Relaxed surfaces of MgTl (R-3m)

Miller indices refer to the conventional cell with roughly a = 3.3 Å, c = 31.3 Å. A slab's termination, or an adsorbate's site, needn't be the most stable one. Unless it was free, the lattice is the bulk crystal's, which may come from another functional.

A (0001) slab (2 Mg and 2 Tl atoms), relaxed in RPBE:
4
Lattice="3.4632 0 0 -1.7316 2.9992 0 0 0 22.2131" pbc="T T F"
Tl 0 0 7.068
Mg 0 1.999 9.827
Mg 1.732 1 12.386
Tl 0 0 15.145

A (0001) slab with Cl added as an adsorbate (1 Cl, 6 Mg and 6 Tl atoms), relaxed in RPBE with the first 6 atoms held:
13
Lattice="0 5.9984 0 -5.1948 2.9992 0 0 0 22.2131" pbc="T T F"
Tl 0 0 5.818
Tl -1.732 2.999 5.818
Tl -3.463 5.998 5.818
Mg -3.463 1.999 8.577
Mg 0 1.999 8.577
Mg -1.732 4.999 8.577
Mg -3.404 4.002 11.069
Mg -0.059 4.002 11.069
Mg -1.732 6.983 11.2
Tl -3.645 5.834 13.784
Tl -5.013 8.833 13.784
Tl -1.732 2.787 15.363
Cl -1.732 5.759 16.268

A (0001) slab with Cl added as an adsorbate (1 Cl, 6 Mg and 6 Tl atoms), relaxed in RPBE with the first 6 atoms held:
13
Lattice="0 5.9984 0 -5.1948 2.9992 0 0 0 22.2131" pbc="T T F"
Tl 0 0 5.818
Tl -1.732 2.999 5.818
Tl -3.463 5.998 5.818
Mg -3.463 1.999 8.577
Mg 0 1.999 8.577
Mg -1.732 4.999 8.577
Mg -3.425 4.028 11.072
Mg -0.044 4.024 11.069
Mg -1.738 6.95 11.072
Tl -1.721 2.944 13.808
Tl -5.142 3.017 13.808
Tl -3.513 6.027 13.819
Cl -1.744 5.006 15.968

A (0001) slab (6 Mg and 6 Tl atoms), relaxed in RPBE with the first 6 atoms held:
12
Lattice="0 5.9984 0 -5.1948 2.9992 0 0 0 22.2131" pbc="T T F"
Tl 0 0 5.818
Tl -1.732 2.999 5.818
Tl -3.463 5.998 5.818
Mg -3.463 1.999 8.577
Mg 0 1.999 8.577
Mg -1.732 4.999 8.577
Mg -3.463 3.993 11.092
Mg 0 3.993 11.092
Mg -1.732 6.992 11.086
Tl -1.732 2.994 13.739
Tl -3.464 5.985 13.755
Tl -5.194 8.985 13.755
